Relaxed structures from a DFT study of O2 adsorbed on bare C54-TiSi2(001)

They can include metastable forms and reference structures, such as a clean host or a free molecule. Learned potentials proposed many of the starting structures, and made any amorphous part.

A slab (2 O, 64 Si and 32 Ti atoms), relaxed in vdW-DF2 with the first 48 atoms held:
98
Lattice="12.8861 0 0 -1.8106 12.8293 0 0 0 23.621" pbc="T T F"
Si 5.096 0.261 5.135
Ti 2.303 0.802 5.135
Si 12.396 1.342 5.135
Si 9.702 1.865 5.135
Ti 6.909 2.405 5.135
Si 4.116 2.946 5.135
Si 1.421 3.468 5.135
Ti 11.515 4.009 5.135
Si 8.722 4.55 5.135
Si 6.028 5.072 5.135
Ti 3.235 5.613 5.135
Si 0.442 6.154 5.135
Si 10.634 6.676 5.135
Ti 7.841 7.217 5.135
Si 5.048 7.757 5.135
Si 2.354 8.28 5.135
Ti -0.44 8.82 5.135
Si 9.654 9.361 5.135
Si 6.959 9.883 5.135
Ti 4.166 10.424 5.135
Si 1.373 10.964 5.135
Si -1.321 11.486 5.135
Ti 8.773 12.027 5.135
Si 5.979 12.568 5.135
Ti 0 0 7.319
Si 10.093 0.541 7.319
Si 7.399 1.063 7.319
Ti 4.606 1.604 7.319
Si 1.813 2.144 7.319
Si 12.005 2.666 7.319
Ti 9.212 3.207 7.319
Si 6.419 3.749 7.319
Si 3.725 4.27 7.319
Ti 0.931 4.811 7.319
Si 11.025 5.352 7.319
Si 8.331 5.873 7.319
Ti 5.538 6.415 7.319
Si 2.745 6.956 7.319
Si 0.05 7.478 7.319
Ti 10.144 8.019 7.319
Si 7.35 8.559 7.319
Si 4.656 9.081 7.319
Ti 1.864 9.622 7.319
Si -0.929 10.163 7.319
Si 9.262 10.685 7.319
Ti 6.469 11.226 7.319
Si 3.677 11.766 7.319
Si 0.982 12.288 7.319
Si 5.502 2.874 9.437
Si 9.351 6.91 9.436
Si 3.575 0.508 9.46
Ti 2.733 3.191 9.498
Si -0.087 3.741 9.522
Si 10.204 4.256 9.464
Ti 7.436 4.823 9.477
Si 1.976 5.814 9.496
Ti -0.87 6.428 9.498
Si 6.421 7.492 9.457
Ti 3.73 8.026 9.5
Si 0.925 8.563 9.498
Si 11.105 9.022 9.535
Si 5.532 10.226 9.502
Si 2.777 10.663 9.493
Si 10.065 11.765 9.54
Si 7.45 12.222 9.54
Ti 6.37 0.093 9.611
Si 0.941 1.097 9.553
Ti 11.005 1.609 9.639
Si 8.181 2.184 9.593
Si 4.586 5.312 9.578
Ti 8.309 9.587 9.593
Ti 0.009 11.239 9.575
Si 4.353 1.735 11.389
Si 7.91 7.07 11.386
Ti 10.082 5.666 11.557
Ti 1.674 7.202 11.566
Ti 5.86 8.72 11.604
Ti 10.753 10.363 11.624
Ti 2.212 11.954 11.638
Si 1.424 0.064 11.741
Ti 8.71 0.717 11.711
Ti 0.341 2.471 11.666
Ti 6.572 3.125 11.748
Si 9.186 3.274 11.701
Si 2.042 4.556 11.687
Si 3.16 9.494 11.657
Si 0.603 9.636 11.685
Si 4.968 11.324 11.678
Si 11.765 0.023 11.772
Si 7.431 11.022 11.79
Si -1.017 7.748 11.911
Si -0.235 5.494 12.111
Si 4.833 6.029 12.081
O 5.654 4.62 12.512
O 3.101 5.766 12.464
Si 8.537 9.121 12.521
Si 6.135 0.62 12.587
Si 10.887 1.943 12.785

A slab (2 O, 64 Si and 32 Ti atoms), relaxed in optB88-vdW with the first 48 atoms held:
98
Lattice="12.6778 0 0 -1.7814 12.6219 0 0 0 23.2392" pbc="T T F"
Si 5.014 0.257 5.052
Ti 2.265 0.789 5.052
Si 12.195 1.321 5.052
Si 9.545 1.835 5.052
Ti 6.797 2.366 5.052
Si 4.05 2.899 5.052
Si 1.398 3.412 5.052
Ti 11.329 3.945 5.052
Si 8.581 4.476 5.052
Si 5.93 4.99 5.052
Ti 3.183 5.522 5.052
Si 0.434 6.054 5.052
Si 10.462 6.568 5.052
Ti 7.714 7.1 5.052
Si 4.966 7.632 5.052
Si 2.316 8.146 5.052
Ti -0.433 8.677 5.052
Si 9.498 9.21 5.052
Si 6.847 9.723 5.052
Ti 4.099 10.256 5.052
Si 1.351 10.787 5.052
Si -1.299 11.3 5.052
Ti 8.631 11.833 5.052
Si 5.883 12.365 5.052
Ti 0 0 7.201
Si 9.93 0.532 7.201
Si 7.279 1.046 7.201
Ti 4.532 1.578 7.201
Si 1.783 2.11 7.201
Si 11.811 2.623 7.201
Ti 9.063 3.156 7.201
Si 6.315 3.688 7.201
Si 3.665 4.201 7.201
Ti 0.916 4.733 7.201
Si 10.847 5.265 7.201
Si 8.196 5.779 7.201
Ti 5.448 6.311 7.201
Si 2.701 6.843 7.201
Si 0.049 7.357 7.201
Ti 9.98 7.889 7.201
Si 7.231 8.421 7.201
Si 4.581 8.934 7.201
Ti 1.834 9.466 7.201
Si -0.914 9.999 7.201
Si 9.113 10.512 7.201
Ti 6.364 11.045 7.201
Si 3.617 11.576 7.201
Si 0.966 12.089 7.201
Si 5.473 2.63 9.229
Si 3.553 0.523 9.347
Ti 10.897 1.566 9.337
Si 10.036 4.131 9.323
Si 1.957 5.753 9.325
Ti -0.884 6.336 9.326
Si 9.166 6.779 9.323
Si 6.313 7.387 9.34
Si 0.886 8.428 9.309
Si 2.722 10.499 9.344
Ti 6.295 0.031 9.393
Si 0.91 1.122 9.367
Si 8.102 2.133 9.367
Ti 2.766 3.146 9.424
Si -0.004 3.735 9.366
Ti 7.31 4.727 9.387
Ti 3.667 7.887 9.382
Si 10.886 8.896 9.447
Si 5.413 10.063 9.376
Ti -0.034 11.072 9.432
Si 9.904 11.609 9.395
Si 7.293 12.083 9.368
Ti 8.164 9.472 9.471
Si 4.613 5.221 9.601
Si 7.74 6.928 11.268
Ti 9.811 5.4 11.446
Ti 1.483 7.103 11.381
Si 1.229 0.047 11.521
Ti 8.395 0.817 11.478
Si 3.526 1.657 11.477
Ti 0.314 2.481 11.486
Si 8.135 3.433 11.506
Si 2.002 4.55 11.487
Ti 5.76 8.638 11.483
Si 3.059 9.309 11.453
Si 0.482 9.461 11.477
Ti 10.534 10.328 11.508
Ti 2.075 11.713 11.467
Si 11.243 0.233 11.588
Ti 5.554 3.493 11.596
Si -0.308 5.254 11.618
Si 11.394 7.632 11.632
Si 7.354 10.974 11.573
Si 4.816 11.218 11.554
Si 10.393 2.546 11.719
Si 5.77 0.786 12.021
Si 4.586 6.181 12.03
Si 8.424 9.023 12.236
O 2.864 5.845 12.328
O 5.2 4.832 12.816

A slab (2 O, 64 Si and 32 Ti atoms), relaxed in RPBE with the first 48 atoms held:
98
Lattice="12.7079 0 0 -1.7856 12.6519 0 0 0 23.2944" pbc="T T F"
Si 5.026 0.257 5.064
Ti 2.271 0.791 5.064
Si 12.225 1.324 5.064
Si 9.568 1.839 5.064
Ti 6.813 2.372 5.064
Si 4.059 2.906 5.064
Si 1.402 3.42 5.064
Ti 11.355 3.954 5.064
Si 8.602 4.487 5.064
Si 5.944 5.002 5.064
Ti 3.19 5.535 5.064
Si 0.435 6.069 5.064
Si 10.486 6.583 5.064
Ti 7.733 7.117 5.064
Si 4.978 7.65 5.064
Si 2.321 8.165 5.064
Ti -0.433 8.698 5.064
Si 9.52 9.232 5.064
Si 6.863 9.746 5.064
Ti 4.109 10.28 5.064
Si 1.354 10.813 5.064
Si -1.302 11.327 5.064
Ti 8.651 11.861 5.064
Si 5.896 12.395 5.064
Ti 0 0 7.218
Si 9.954 0.534 7.218
Si 7.296 1.048 7.218
Ti 4.542 1.582 7.218
Si 1.788 2.115 7.218
Si 11.839 2.629 7.218
Ti 9.085 3.163 7.218
Si 6.33 3.697 7.218
Si 3.673 4.211 7.218
Ti 0.919 4.744 7.218
Si 10.872 5.278 7.218
Si 8.216 5.792 7.218
Ti 5.461 6.326 7.218
Si 2.707 6.86 7.218
Si 0.05 7.374 7.218
Ti 10.003 7.908 7.218
Si 7.249 8.441 7.218
Si 4.592 8.955 7.218
Ti 1.838 9.489 7.218
Si -0.917 10.023 7.218
Si 9.134 10.537 7.218
Ti 6.38 11.071 7.218
Si 3.626 11.604 7.218
Si 0.968 12.118 7.218
Ti 10.924 1.573 9.344
Si 5.496 2.622 9.275
Si 9.18 6.822 9.347
Si 0.88 8.45 9.342
Ti 6.325 0.025 9.411
Si 3.579 0.515 9.383
Si 0.933 1.091 9.372
Si 8.129 2.138 9.393
Si 0.018 3.697 9.379
Si 10.059 4.131 9.38
Ti 7.322 4.751 9.425
Si 1.941 5.772 9.351
Ti -0.893 6.347 9.394
Si 6.31 7.432 9.353
Ti 3.664 7.896 9.421
Si 10.909 8.969 9.442
Si 5.413 10.092 9.406
Si 2.746 10.524 9.374
Ti -0.019 11.084 9.427
Si 9.925 11.646 9.42
Si 7.307 12.131 9.389
Ti 2.778 3.146 9.452
Ti 8.17 9.501 9.498
Si 4.601 5.239 9.611
Si 7.694 6.923 11.278
Ti 1.367 7.091 11.435
Ti 8.465 0.841 11.53
Si 3.439 1.658 11.524
Ti 0.451 2.408 11.541
Si 8.115 3.454 11.532
Si 2.055 4.551 11.502
Si -0.334 4.96 11.492
Ti 9.794 5.471 11.508
Ti 5.777 8.691 11.536
Si 3.031 9.301 11.481
Si 0.427 9.501 11.499
Ti 2.103 11.729 11.523
Si -0.534 12.6 11.501
Si 11.283 0.325 11.59
Si 10.487 2.761 11.587
Ti 5.484 3.561 11.638
Si 11.227 7.786 11.601
Ti 10.492 10.377 11.569
Si 7.425 11.008 11.585
Si 4.848 11.274 11.597
Si 5.774 0.839 11.959
Si 4.56 6.239 12.027
Si 8.428 9.004 12.272
O 2.822 5.876 12.392
O 5.182 4.909 12.873

A slab (64 Si and 32 Ti atoms), relaxed in vdW-DF2 with the first 48 atoms held:
96
Lattice="12.8861 0 0 -1.8106 12.8293 0 0 0 23.621" pbc="T T F"
Si 5.096 0.261 5.135
Ti 2.303 0.802 5.135
Si 12.396 1.342 5.135
Si 9.702 1.865 5.135
Ti 6.909 2.405 5.135
Si 4.116 2.946 5.135
Si 1.421 3.468 5.135
Ti 11.515 4.009 5.135
Si 8.722 4.55 5.135
Si 6.028 5.072 5.135
Ti 3.235 5.613 5.135
Si 0.442 6.154 5.135
Si 10.634 6.676 5.135
Ti 7.841 7.217 5.135
Si 5.048 7.757 5.135
Si 2.354 8.28 5.135
Ti -0.44 8.82 5.135
Si 9.654 9.361 5.135
Si 6.959 9.883 5.135
Ti 4.166 10.424 5.135
Si 1.373 10.964 5.135
Si -1.321 11.486 5.135
Ti 8.773 12.027 5.135
Si 5.979 12.568 5.135
Ti 0 0 7.319
Si 10.093 0.541 7.319
Si 7.399 1.063 7.319
Ti 4.606 1.604 7.319
Si 1.813 2.144 7.319
Si 12.005 2.666 7.319
Ti 9.212 3.207 7.319
Si 6.419 3.749 7.319
Si 3.725 4.27 7.319
Ti 0.931 4.811 7.319
Si 11.025 5.352 7.319
Si 8.331 5.873 7.319
Ti 5.538 6.415 7.319
Si 2.745 6.956 7.319
Si 0.05 7.478 7.319
Ti 10.144 8.019 7.319
Si 7.35 8.559 7.319
Si 4.656 9.081 7.319
Ti 1.864 9.622 7.319
Si -0.929 10.163 7.319
Si 9.262 10.685 7.319
Ti 6.469 11.226 7.319
Si 3.677 11.766 7.319
Si 0.982 12.288 7.319
Si 9.221 6.925 9.405
Si 0.978 8.517 9.448
Si 0.933 1.011 9.464
Si 8.352 2.074 9.458
Si 5.468 2.664 9.46
Ti 2.765 3.186 9.535
Ti 7.395 4.74 9.546
Si 4.624 5.426 9.479
Si 1.855 5.847 9.461
Si 6.537 7.385 9.51
Si 11.006 9.146 9.487
Ti 8.331 9.598 9.538
Ti 0.081 11.185 9.516
Si 10.117 11.87 9.504
Si 7.471 12.19 9.493
Si 3.75 0.548 9.554
Ti 11.001 1.677 9.574
Si -0.147 3.822 9.588
Si 10.195 4.315 9.604
Ti -0.903 6.45 9.64
Ti 3.654 8.058 9.551
Si 5.481 10.148 9.576
Si 2.883 10.65 9.555
Ti 4.686 12.814 9.645
Ti 0.65 2.386 11.545
Si 6.927 2.497 11.466
Ti 4.888 4.013 11.545
Si -0.446 8.9 11.462
Ti 8.845 0.661 11.611
Si 2.327 4.717 11.613
Ti 9.335 5.924 11.635
Si 4.273 6.619 11.637
Ti 1.377 7.109 11.603
Ti 6.252 8.695 11.624
Ti 10.575 10.591 11.61
Si -0.359 12.682 11.598
Si 11.798 0.342 11.668
Si 3.251 1.665 11.726
Si 9.413 3.259 11.731
Si 2.144 9.553 11.716
Ti 2.458 12.096 11.693
Si 6.639 6.024 11.761
Si 7.823 10.986 11.815
Si 5.31 11.147 11.831
Si -0.06 4.773 12.046
Si 8.771 8.895 12.238
Si 11.698 6.735 12.5
Si 6.406 0.385 12.635
